Relaxed structures from a DFT study of interstitial H in amorphous InGaZnO4 (cooled at 3 K/ps)

They can include metastable forms and reference structures, such as a clean host or a free molecule. Learned potentials proposed many of the starting structures, and made any amorphous part.

A periodic cell (24 Ga, 1 H, 24 In, 96 O and 24 Zn atoms, charge +1), relaxed in r2SCAN:
169
Lattice="12.8984 0 0 0 12.8984 0 0 0 12.8984" pbc="T T T"
O 9.673 11.921 0.148
O 1.458 2.981 0.243
Zn 5.768 8.185 0.207
O 11.444 1.322 0.323
Ga 7.848 12.201 0.292
O 4.611 2.29 0.411
O 7.745 4.245 0.408
Zn 8.023 6.278 0.431
O 12.682 7.142 0.392
O 5.822 12.242 0.516
O 11.552 4.054 0.551
Ga 10.923 7.695 0.823
O 7.831 1.027 1.024
O 9.746 6.379 1.111
Zn 5.888 4.719 1.225
O 4.789 9.529 1.162
O 7.615 10.608 1.371
Ga 0.923 12.178 1.363
In 12.734 2.431 1.532
O 6.42 6.766 1.515
Zn 10.602 0.014 1.563
In 3.002 2.897 1.698
O 2.625 7.685 1.704
O 12.094 11.653 1.735
In 5.796 1.113 1.802
In 8.468 2.772 1.899
O 1.038 5.17 1.885
Zn 10.807 5.018 2.134
Ga 5.893 10.649 2.059
O 2.348 11.328 2.113
O 4.163 4.703 2.228
O 10.697 8.927 2.177
Zn 3.087 9.54 2.173
Zn 8.984 9.823 2.347
O 0.973 0.873 2.354
In 0.649 7.251 2.417
O 6.527 3.083 2.64
O 4.008 1.491 2.942
Zn 3.457 6.472 2.986
O 10.127 1.287 3.066
H 4.486 4.315 3.093
O 11.679 6.514 3.113
O 5.317 12.088 3.08
O 12.181 3.513 3.243
O 9.511 3.97 3.18
O 0.522 9.157 3.243
Zn 3.368 12.534 3.151
In 11.742 10.406 3.329
In 6.725 7.541 3.434
O 2.03 3.195 3.602
Ga 0.822 4.566 3.681
O 6.155 9.54 3.702
O 9.742 11.184 3.725
O 8.714 8.345 3.773
O 7.16 0.903 3.921
Ga 10.455 7.567 3.978
O 1.761 6.241 4.085
Zn 8.913 0.062 4.163
Zn 0.721 0.355 4.206
Ga 11.001 2.491 4.234
O 3.242 9.472 4.163
O 4.775 6.934 4.275
Ga 6.366 2.556 4.5
O 7.128 5.815 4.521
O 4.882 3.784 4.67
Ga 6.051 12.492 4.79
In 3.37 2.246 4.914
O 12.799 11.498 4.876
O 2.54 0.167 4.972
In 8.77 4.747 5.02
Ga 4.837 9.628 5.008
In 1.403 9.76 5.004
O 11.038 9.017 5.118
O 12.349 1.457 5.247
Ga 5.428 5.477 5.179
In 8.973 9.931 5.344
O 10.134 6.331 5.403
O 7.566 11.573 5.454
O 5.266 1.23 5.654
O 10.389 3.447 5.723
O 0.251 4.812 5.687
O 4.808 11.393 5.681
O 7.489 3.218 5.827
Ga 1.372 6.351 5.878
O 9.561 0.603 6.041
O 0.652 8.047 6.184
In 11.455 12.539 6.187
Zn 0.531 2.8 6.365
Zn 11.344 5.072 6.389
Ga 3.268 12.096 6.401
O 2.423 2.87 6.637
O 5.139 8.839 6.634
Zn 9.127 2.325 6.736
O 8.015 8.63 6.653
Ga 11.903 8.729 6.761
O 2.169 10.65 6.761
O 5.383 5.507 7.007
O 2.769 6.108 6.974
Zn 9.05 7.1 6.965
O 10.112 10.959 6.994
In 8.243 12.252 7.307
O 8.536 5.331 7.413
Ga 5.227 1.235 7.572
In 4.333 7.25 7.726
Ga 6.629 9.121 7.745
In 6.784 4.137 7.802
O 10.742 7.778 7.784
O 3.738 0.174 7.873
In 3.349 4.201 7.973
O 12.476 2.605 8.061
O 5.062 2.974 8.134
O 12.616 9.784 8.133
O 12.181 12.557 8.108
O 6.852 0.689 8.181
Ga 1.55 9.927 8.339
O 11.358 5.099 8.45
O 7.128 10.728 8.427
O 8.534 2.853 8.455
O 1.486 4.745 8.87
O 2.674 8.428 8.87
O 5.928 7.934 8.975
In 10.977 11.039 9.016
Ga 12.556 1.105 9.126
Ga 12.757 4.048 9.141
Ga 11.307 6.847 9.237
In 9.25 4.686 9.349
O 9.139 12.485 9.268
O 3.985 5.82 9.489
Zn 2.842 0.004 9.609
In 1.921 6.58 9.704
O 2.226 10.974 9.738
In 8.034 1.365 9.895
O 7.155 4.943 9.922
O 1.279 1.066 9.979
Ga 7.966 11.116 9.999
O 12.864 7.242 10.05
O 9.838 6.501 10.257
O 9.322 9.94 10.347
O 11.323 1.243 10.483
In 5.933 6.605 10.585
In 3.616 9.407 10.589
O 3.354 3.069 10.736
O 4.265 0.314 10.942
O 5.334 10.381 10.887
O 11.953 11.109 10.902
O 6.471 2.261 11.035
O 9.053 3.226 11.015
O 12.695 3.817 10.973
Zn 9.074 8.096 11.071
Zn 1.585 2.422 11.27
Zn 3.731 4.839 11.332
Zn 1.032 10.896 11.333
O 7.328 12.297 11.275
Ga 4.67 2.032 11.483
Ga 7.147 3.902 11.556
Ga 5.425 11.99 11.633
O 4.4 7.734 11.691
Zn 12.782 8.309 11.672
O 1.729 9.059 11.749
Zn 12.105 0.045 11.81
In 10.927 2.845 11.806
O 2.106 5.905 11.766
O 7.392 7.535 11.901
O 5.524 4.966 12.071
O 10.804 8.63 12.124
Zn 10.431 10.523 12.056
O 0.981 12.424 12.464
Zn 2.731 7.528 12.728
In 0.441 5.049 12.778

A periodic cell (24 Ga, 24 In, 96 O and 24 Zn atoms), relaxed in r2SCAN:
168
Lattice="12.8984 0 0 0 12.8984 0 0 0 12.8984" pbc="T T T"
Zn 5.79 8.154 0.221
O 9.698 11.915 0.157
O 1.517 2.969 0.273
Ga 7.873 12.185 0.315
O 11.511 1.299 0.354
O 4.681 2.235 0.409
O 7.732 4.229 0.425
Zn 8.047 6.253 0.44
O 12.707 7.118 0.405
O 5.847 12.212 0.538
O 11.591 4.017 0.573
Ga 10.95 7.659 0.842
O 7.855 1.01 1.048
O 9.784 6.329 1.097
O 4.812 9.511 1.169
Zn 5.862 4.718 1.26
O 7.639 10.598 1.4
Ga 0.925 12.124 1.385
O 6.482 6.784 1.524
Zn 10.643 0 1.578
In 12.823 2.412 1.564
In 3.146 3.047 1.712
O 4.03 4.897 1.705
O 2.622 7.687 1.726
O 12.091 11.568 1.703
In 5.814 1.092 1.827
In 8.453 2.78 1.902
O 0.985 5.152 1.916
Zn 10.85 4.982 2.148
Ga 5.906 10.635 2.07
O 2.363 11.293 2.132
O 10.696 8.886 2.2
Zn 3.117 9.508 2.198
O 0.929 0.79 2.406
In 0.678 7.23 2.444
Zn 8.985 9.783 2.377
O 6.527 3.07 2.675
O 4.016 1.489 2.935
Zn 3.504 6.3 2.886
O 10.163 1.234 3.1
O 11.69 6.499 3.125
O 5.317 12.063 3.103
Zn 3.366 12.548 3.127
O 9.531 3.941 3.181
O 12.201 3.474 3.27
O 0.521 9.133 3.278
In 11.747 10.378 3.344
In 6.718 7.511 3.458
O 2.047 3.18 3.584
Ga 0.836 4.541 3.705
O 6.167 9.519 3.717
O 9.754 11.15 3.747
O 8.717 8.317 3.803
O 7.175 0.872 3.935
Ga 10.464 7.545 3.988
O 1.796 6.204 4.089
Zn 8.928 0.035 4.175
O 4.759 6.873 4.232
O 3.258 9.469 4.188
Zn 0.737 0.317 4.255
Ga 11.03 2.445 4.251
Ga 6.376 2.526 4.528
O 7.132 5.78 4.534
O 4.913 3.698 4.813
Ga 6.064 12.463 4.809
In 3.383 2.237 4.901
O 12.801 11.463 4.903
O 2.565 0.145 4.985
In 8.783 4.716 5.019
Ga 4.853 9.612 5.025
In 1.42 9.745 5.022
Ga 5.407 5.421 5.142
O 11.049 8.989 5.138
O 12.371 1.426 5.291
O 10.149 6.3 5.407
In 8.992 9.904 5.368
O 7.583 11.542 5.475
O 5.287 1.17 5.677
O 10.415 3.42 5.726
O 0.274 4.791 5.705
O 4.836 11.36 5.722
O 7.532 3.173 5.842
Ga 1.406 6.331 5.875
O 9.581 0.57 6.061
O 0.677 8.024 6.193
In 11.472 12.511 6.22
Zn 0.554 2.777 6.392
Zn 11.362 5.045 6.394
Ga 3.295 12.082 6.414
O 2.444 2.841 6.647
O 5.174 8.8 6.636
Zn 9.161 2.3 6.746
O 8.049 8.607 6.688
Ga 11.929 8.704 6.772
O 2.184 10.64 6.78
O 5.41 5.494 6.991
O 2.781 6.09 6.997
Zn 9.075 7.068 6.972
O 10.133 10.932 7.022
In 8.259 12.229 7.325
O 8.577 5.296 7.41
Ga 5.25 1.212 7.584
In 4.366 7.214 7.734
In 6.81 4.122 7.79
O 10.772 7.743 7.79
Ga 6.651 9.1 7.76
O 3.757 0.153 7.895
In 3.384 4.178 7.974
O 12.497 2.573 8.087
O 12.639 9.758 8.146
O 12.206 12.53 8.14
O 6.874 0.665 8.201
O 5.095 2.951 8.152
Ga 1.577 9.903 8.357
O 8.58 2.824 8.466
O 11.392 5.07 8.458
O 7.151 10.704 8.45
O 1.516 4.706 8.881
O 2.701 8.409 8.882
O 5.95 7.917 8.988
In 11.002 11.009 9.043
Ga 12.584 1.079 9.158
Ga 12.786 4.018 9.162
Ga 11.344 6.818 9.245
O 9.162 12.464 9.286
In 9.288 4.657 9.355
O 4.011 5.798 9.491
Zn 2.867 12.874 9.63
In 1.959 6.545 9.706
O 2.244 10.951 9.757
In 8.069 1.349 9.903
O 7.206 4.918 9.895
O 1.309 1.048 10.01
Ga 7.998 11.094 10.02
O 0.002 7.223 10.05
O 9.875 6.478 10.264
O 9.36 9.92 10.361
O 11.346 1.213 10.511
In 5.967 6.577 10.581
In 3.63 9.371 10.617
O 3.395 3.058 10.768
O 4.303 0.289 10.945
O 5.344 10.355 10.904
O 11.981 11.086 10.926
O 6.514 2.24 11.03
O 9.09 3.213 11.038
O 12.714 3.796 10.991
Zn 9.113 8.071 11.088
Zn 1.639 2.39 11.315
O 7.35 12.262 11.298
Zn 3.76 4.822 11.416
Zn 1.057 10.86 11.36
Ga 4.715 2.007 11.49
Ga 7.17 3.89 11.553
O 4.425 7.702 11.706
Zn 12.82 8.268 11.689
Ga 5.448 11.961 11.655
Zn 12.144 0.022 11.836
In 10.961 2.816 11.84
O 2.122 5.886 11.767
O 1.757 9.03 11.767
O 7.429 7.514 11.897
O 5.591 4.963 12.006
O 10.833 8.61 12.147
Zn 10.468 10.502 12.094
O 1.016 12.39 12.488
In 0.477 5.017 12.796
Zn 2.779 7.467 12.77

A periodic cell (24 Ga, 1 H, 24 In, 96 O and 24 Zn atoms, charge -1), relaxed in r2SCAN:
169
Lattice="12.8984 0 0 0 12.8984 0 0 0 12.8984" pbc="T T T"
Zn 3.43 6.555 0.193
O 9.753 12.011 0.181
O 1.469 2.93 0.318
O 12.712 7.11 0.318
Ga 7.907 12.196 0.328
O 11.35 1.43 0.44
O 7.659 4.257 0.373
Zn 7.945 6.365 0.405
O 4.704 2.221 0.487
O 11.584 4.066 0.621
O 5.859 12.236 0.6
O 9.743 6.345 0.83
Ga 10.96 7.65 0.795
O 7.859 1.019 1.098
O 4.924 9.453 1.226
Zn 5.85 4.745 1.274
Ga 0.931 12.231 1.257
O 7.644 10.611 1.375
O 3.938 5.056 1.55
O 2.498 11.339 1.548
O 12.094 11.581 1.515
In 12.773 2.459 1.632
O 6.453 6.68 1.561
O 2.679 7.646 1.602
Zn 10.592 0.095 1.688
In 3.139 3.088 1.682
O 10.692 9.265 1.711
In 8.404 2.855 1.843
In 5.805 1.067 1.908
O 0.859 5.184 1.931
Zn 3.077 9.512 1.942
Zn 10.749 5.09 2.054
Ga 5.944 10.628 2.123
In 0.718 7.286 2.308
Zn 8.965 9.788 2.359
O 0.818 0.757 2.462
O 6.474 3.093 2.668
O 11.513 6.803 2.817
O 3.9 1.406 2.963
Zn 3.513 6.439 2.965
Zn 3.316 12.403 2.954
O 9.405 4.131 3.054
O 0.545 9.21 3.127
O 5.292 12.053 3.111
O 10.156 1.265 3.215
In 11.73 10.384 3.24
O 12.192 3.465 3.369
In 6.726 7.527 3.408
O 2.09 3.299 3.509
Ga 0.824 4.609 3.745
O 8.787 8.319 3.703
O 9.729 11.178 3.721
O 6.242 9.551 3.777
O 7.114 0.888 3.942
O 1.832 6.336 4.022
O 3.297 9.375 4.016
Ga 10.444 7.492 4.108
H 2.214 11.78 4.075
Zn 8.881 0.067 4.216
Zn 0.847 0.14 4.303
O 4.804 6.92 4.256
Ga 11.167 2.333 4.384
Ga 6.347 2.561 4.532
O 7.173 5.886 4.643
O 4.907 3.765 4.759
Ga 5.985 12.496 4.837
In 3.347 2.307 4.87
In 1.5 9.888 4.879
O 12.682 11.379 4.9
In 8.79 4.702 4.981
Ga 4.806 9.657 4.978
O 11.018 8.998 5.1
Ga 5.442 5.468 5.154
In 8.957 9.935 5.331
O 12.373 1.262 5.365
O 10.173 6.237 5.412
O 0.208 5.111 5.538
O 7.502 11.561 5.498
O 4.642 11.446 5.628
O 2.153 0.642 5.733
O 5.24 1.232 5.678
O 10.389 3.392 5.705
O 7.505 3.209 5.835
Ga 1.389 6.527 5.797
O 9.535 0.546 6.097
O 0.707 8.238 6.084
In 11.415 12.424 6.268
Zn 11.43 4.942 6.408
O 2.419 3.203 6.488
Ga 3.196 12.198 6.507
Zn 0.88 2.102 6.616
O 5.153 8.902 6.624
Zn 9.113 2.29 6.727
O 8.052 8.614 6.65
Ga 11.955 8.797 6.741
O 2.176 10.672 6.785
O 5.292 5.531 6.995
Zn 9.121 7.095 6.989
O 10.07 10.888 7.025
O 2.662 6.307 7.059
O 8.55 5.345 7.414
In 8.229 12.206 7.357
Ga 5.283 1.291 7.592
O 10.873 7.699 7.711
Ga 6.664 9.115 7.741
In 6.796 4.205 7.792
In 3.419 4.348 7.832
In 4.308 7.354 7.75
O 3.89 0.153 7.98
O 12.596 2.481 8.107
O 5.091 3.025 8.147
O 6.927 0.756 8.157
O 12.632 9.777 8.194
O 12.056 12.496 8.231
O 8.607 2.886 8.441
O 11.438 5.028 8.416
Ga 1.587 9.93 8.371
O 7.048 10.737 8.487
O 5.992 7.87 8.924
O 1.592 4.642 8.951
O 2.675 8.437 9.006
Ga 12.843 3.97 9.156
Ga 11.41 6.788 9.203
In 10.972 10.908 9.161
Ga 12.508 1.026 9.254
In 9.3 4.692 9.345
O 9.115 12.485 9.339
O 4.018 5.773 9.465
Zn 2.935 12.883 9.637
In 1.966 6.51 9.746
O 2.235 11.005 9.755
O 1.297 0.957 9.942
In 8.139 1.417 9.868
O 7.191 4.933 9.888
O 0.04 7.243 10.039
O 9.347 9.784 10.034
Ga 8.048 11.042 10.013
O 9.9 6.505 10.187
O 11.241 1.333 10.54
In 5.898 6.557 10.561
O 3.322 2.706 10.902
In 3.314 9.324 10.926
O 4.324 0.128 11.047
O 6.529 2.167 11.043
O 9.028 3.237 11.029
O 12.48 4.032 10.955
Zn 3.696 4.529 11.134
Zn 9.18 8.112 11.054
O 11.87 11.196 11.085
O 5.176 10.104 11.263
Zn 0.954 11.242 11.274
O 7.315 12.009 11.38
Ga 7.108 3.878 11.52
Zn 1.685 1.778 11.641
Ga 4.771 1.846 11.584
O 4.359 7.596 11.722
Zn 12.837 8.348 11.665
O 2.189 5.715 11.757
O 7.381 7.634 11.816
Ga 5.44 11.797 11.77
In 10.903 2.953 11.87
O 5.475 4.883 11.915
O 1.482 9.447 11.888
Zn 11.692 0.055 11.954
O 10.855 8.635 12.056
O 0.892 12.85 12.416
In 0.454 5.019 12.743
Zn 5.837 8.636 12.667
Zn 10.874 10.453 12.801

A periodic cell (24 Ga, 1 H, 24 In, 96 O and 24 Zn atoms, charge -1), relaxed in HSE06:
169
Lattice="12.8984 0 0 0 12.8984 0 0 0 12.8984" pbc="T T T"
Zn 3.331 6.613 0.162
O 9.752 12.023 0.201
O 1.477 2.93 0.341
O 7.599 4.31 0.342
O 12.701 7.113 0.328
Ga 7.909 12.208 0.349
O 11.367 1.441 0.437
Zn 7.961 6.42 0.367
O 4.714 2.221 0.496
O 11.591 4.058 0.609
O 5.86 12.251 0.616
O 9.745 6.357 0.817
Ga 10.956 7.667 0.806
O 7.858 1.039 1.111
Zn 5.767 4.917 1.066
O 4.914 9.483 1.221
Ga 0.925 12.231 1.282
O 7.646 10.636 1.405
O 3.897 5.08 1.506
O 6.46 6.777 1.508
O 12.097 11.57 1.532
In 12.778 2.453 1.63
O 2.64 7.665 1.609
O 2.482 11.338 1.581
Zn 10.61 0.111 1.687
In 3.16 3.093 1.678
O 10.675 9.272 1.728
In 8.297 2.92 1.786
In 5.798 1.061 1.927
O 0.826 5.204 1.935
Zn 10.742 5.093 2.023
Zn 3.085 9.517 1.964
Ga 5.944 10.635 2.128
In 0.689 7.294 2.322
Zn 8.955 9.802 2.401
O 0.808 0.757 2.48
O 6.454 3.02 2.717
O 11.484 6.81 2.816
O 3.888 1.404 2.958
O 9.409 4.083 2.997
Zn 3.487 6.441 2.952
Zn 3.32 12.403 2.967
O 5.301 12.057 3.126
O 0.509 9.198 3.164
O 10.256 1.177 3.283
In 11.717 10.389 3.254
O 12.233 3.428 3.38
In 6.72 7.522 3.4
O 2.143 3.351 3.501
Ga 0.831 4.611 3.739
O 8.768 8.317 3.722
O 6.216 9.533 3.765
O 9.727 11.146 3.77
O 7.151 0.841 3.997
O 1.816 6.346 4.013
O 3.284 9.359 4.038
Ga 10.423 7.494 4.111
H 2.204 11.752 4.104
Zn 8.922 0.062 4.243
O 4.82 6.875 4.216
Zn 0.83 0.135 4.323
Ga 11.213 2.303 4.401
Ga 6.364 2.514 4.562
O 7.189 5.861 4.594
O 4.934 3.735 4.797
In 3.359 2.315 4.856
In 8.8 4.669 4.91
In 1.492 9.896 4.882
O 12.658 11.375 4.917
Ga 6.009 12.468 4.855
Ga 4.8 9.658 4.977
Ga 5.465 5.442 5.129
O 11.006 8.976 5.124
O 12.392 1.252 5.422
O 10.146 6.209 5.385
In 8.972 9.928 5.378
O 0.207 5.124 5.529
O 4.639 11.439 5.625
O 7.491 11.51 5.556
O 2.183 0.649 5.71
O 5.249 1.214 5.679
O 10.395 3.386 5.676
O 7.529 3.22 5.828
Ga 1.388 6.535 5.786
O 9.537 0.534 6.144
O 0.718 8.244 6.088
In 11.413 12.42 6.296
Zn 11.422 4.943 6.396
O 2.445 3.197 6.482
Ga 3.202 12.202 6.496
Zn 0.915 2.092 6.635
O 5.16 8.898 6.615
Zn 9.127 2.303 6.726
O 8.062 8.609 6.679
Ga 11.966 8.782 6.745
O 2.167 10.686 6.782
O 5.311 5.544 6.971
O 2.681 6.309 7.024
Zn 9.125 7.077 6.975
O 10.073 10.893 7.057
O 8.551 5.343 7.436
In 8.225 12.204 7.38
Ga 5.278 1.302 7.584
In 4.312 7.353 7.724
O 10.901 7.652 7.686
Ga 6.661 9.122 7.742
In 6.803 4.218 7.769
In 3.43 4.365 7.801
O 3.889 0.163 7.969
O 12.649 2.468 8.138
O 5.103 3.043 8.123
O 6.915 0.758 8.154
O 12.632 9.772 8.193
O 12.05 12.494 8.251
O 8.604 2.895 8.444
O 11.442 5.002 8.418
Ga 1.587 9.931 8.361
O 7.059 10.727 8.51
O 1.599 4.657 8.928
O 5.966 7.877 8.913
O 2.669 8.431 8.988
Ga 12.859 3.97 9.164
Ga 11.418 6.759 9.189
In 10.987 10.905 9.17
Ga 12.536 1.015 9.27
In 9.29 4.698 9.346
O 4.008 5.779 9.442
O 9.085 12.516 9.361
Zn 2.964 12.864 9.64
In 1.959 6.515 9.722
O 2.24 10.993 9.747
In 8.114 1.437 9.843
O 7.182 4.945 9.877
O 1.313 0.915 9.971
O 0.038 7.233 10.025
O 9.366 9.809 10.035
Ga 8.057 11.054 10.028
O 9.907 6.504 10.17
In 5.883 6.572 10.537
O 11.276 1.34 10.552
O 3.329 2.696 10.927
In 3.307 9.324 10.896
O 6.534 2.176 11.042
O 9.04 3.259 11.031
O 12.491 4.037 10.958
Zn 9.196 8.121 11.028
O 4.347 0.128 11.059
Zn 3.661 4.532 11.097
O 11.873 11.198 11.089
O 5.142 10.108 11.276
Zn 0.957 11.235 11.276
O 7.312 11.963 11.418
Ga 7.105 3.892 11.482
Ga 4.78 1.843 11.6
Zn 1.702 1.755 11.666
O 2.156 5.718 11.732
O 4.341 7.597 11.702
Zn 12.83 8.329 11.661
O 7.373 7.642 11.772
Ga 5.442 11.786 11.795
In 10.919 2.951 11.858
O 5.453 4.894 11.867
O 1.485 9.428 11.854
Zn 11.71 0.057 11.961
O 10.85 8.645 12.07
O 0.9 12.833 12.44
Zn 5.809 8.626 12.669
In 0.445 5.02 12.754
Zn 10.87 10.462 12.818

A periodic cell (24 Ga, 24 In, 96 O and 24 Zn atoms), relaxed in r2SCAN:
168
Lattice="12.8984 0 0 0 12.8984 0 0 0 12.8984" pbc="T T T"
Zn 3.384 6.603 0.222
O 9.713 11.985 0.194
O 1.456 2.933 0.277
O 12.681 7.12 0.321
Ga 7.879 12.2 0.313
O 11.373 1.411 0.384
O 4.681 2.246 0.401
O 7.673 4.295 0.35
Zn 7.939 6.389 0.373
O 11.54 4.071 0.615
O 5.836 12.256 0.562
Ga 10.927 7.675 0.752
O 9.708 6.387 0.924
O 7.851 1.053 1.041
Zn 5.833 4.791 1.239
O 4.833 9.52 1.207
Ga 0.922 12.263 1.29
O 7.606 10.619 1.383
O 3.916 5.079 1.547
O 6.421 6.742 1.508
O 12.093 11.584 1.472
Zn 10.574 0.099 1.632
In 12.742 2.486 1.581
In 3.128 3.111 1.639
O 2.648 7.66 1.677
O 10.702 9.246 1.73
In 5.804 1.11 1.833
In 8.379 2.885 1.817
O 0.906 5.171 1.881
Zn 3.051 9.527 2.047
O 2.345 11.359 1.982
Zn 10.724 5.091 2.074
Ga 5.902 10.649 2.112
In 0.67 7.269 2.304
Zn 8.968 9.812 2.337
O 0.783 0.82 2.441
O 6.455 3.143 2.628
O 3.959 1.505 2.875
O 11.546 6.731 2.896
Zn 3.453 6.387 2.997
O 9.43 4.062 3.095
O 5.294 12.085 3.113
Zn 3.348 12.53 3.089
O 10.201 1.239 3.192
O 0.5 9.161 3.196
In 11.746 10.42 3.212
O 12.172 3.508 3.329
In 6.719 7.529 3.378
O 2.087 3.276 3.515
Ga 0.815 4.574 3.681
O 8.794 8.339 3.706
O 6.206 9.531 3.738
O 9.774 11.178 3.7
O 7.149 0.928 3.89
O 1.709 6.27 4.06
Ga 10.454 7.52 4.101
O 3.247 9.568 4.096
Zn 8.906 0.071 4.197
O 4.76 6.93 4.248
Zn 0.725 0.298 4.276
Ga 11.102 2.399 4.331
Ga 6.348 2.583 4.489
O 7.143 5.88 4.585
In 3.369 2.251 4.824
O 4.886 3.765 4.764
Ga 6.053 12.504 4.797
O 2.567 0.128 4.942
O 12.762 11.452 4.853
In 8.768 4.733 4.991
Ga 4.831 9.614 4.992
In 1.401 9.754 4.964
Ga 5.417 5.476 5.149
O 11.048 9.01 5.12
In 8.997 9.942 5.326
O 12.402 1.406 5.367
O 10.17 6.274 5.428
O 7.606 11.609 5.423
O 5.265 1.22 5.621
O 10.382 3.426 5.704
O 0.26 4.817 5.692
O 4.857 11.366 5.71
O 7.498 3.217 5.811
Ga 1.346 6.38 5.86
O 9.578 0.579 6.08
O 0.646 8.082 6.165
In 11.45 12.471 6.251
Zn 0.562 2.791 6.439
Zn 11.355 5.01 6.435
Ga 3.298 12.063 6.378
O 2.449 2.861 6.569
O 8.029 8.644 6.632
O 5.132 8.825 6.624
Zn 9.107 2.307 6.713
Ga 11.91 8.767 6.789
O 2.176 10.626 6.753
O 2.753 6.158 6.944
O 5.338 5.511 6.99
Zn 9.067 7.119 7.008
O 10.108 10.919 7.008
In 8.247 12.218 7.326
O 8.54 5.35 7.394
Ga 5.252 1.264 7.528
Ga 6.634 9.115 7.736
O 3.779 0.179 7.824
In 3.379 4.242 7.832
In 6.785 4.177 7.781
In 4.316 7.271 7.759
O 10.787 7.753 7.785
O 6.891 0.732 8.118
O 12.497 2.59 8.109
O 5.072 2.987 8.124
O 12.642 9.79 8.176
O 12.094 12.526 8.201
O 8.569 2.896 8.422
O 11.384 5.101 8.43
Ga 1.595 9.904 8.364
O 7.054 10.743 8.455
O 1.518 4.689 8.853
O 5.976 7.876 8.938
O 2.663 8.393 8.975
In 10.985 10.957 9.145
Ga 12.548 1.086 9.178
Ga 12.771 4.043 9.184
In 9.27 4.712 9.341
Ga 11.36 6.836 9.263
O 9.116 12.511 9.305
O 3.989 5.742 9.451
Zn 2.922 12.877 9.54
O 2.264 10.984 9.724
In 8.094 1.415 9.836
In 1.951 6.494 9.769
O 1.3 0.943 9.934
O 7.169 4.94 9.877
O 9.363 9.829 10.031
Ga 8.046 11.066 9.984
O 0.025 7.256 10.056
O 9.856 6.514 10.241
O 11.313 1.365 10.509
In 5.898 6.57 10.571
O 3.309 2.744 10.824
O 4.329 0.138 10.947
In 3.337 9.311 10.893
O 6.513 2.188 11.005
O 9.014 3.235 11.002
O 12.427 4.107 10.967
Zn 9.145 8.162 11.034
O 11.907 11.22 11.07
Zn 3.707 4.55 11.165
O 5.184 10.108 11.258
Zn 0.994 11.233 11.253
O 7.309 12.04 11.346
Ga 4.75 1.86 11.504
Ga 7.106 3.885 11.508
Zn 1.715 1.785 11.611
O 4.343 7.593 11.732
Zn 12.85 8.374 11.674
Ga 5.435 11.817 11.719
In 10.877 2.948 11.847
O 2.178 5.725 11.767
O 7.368 7.667 11.816
Zn 11.83 0.095 11.894
O 5.48 4.901 11.926
O 1.516 9.447 11.891
O 10.848 8.664 12.035
O 1.004 12.814 12.434
In 0.422 5.034 12.725
Zn 5.805 8.637 12.707
Zn 10.878 10.488 12.764
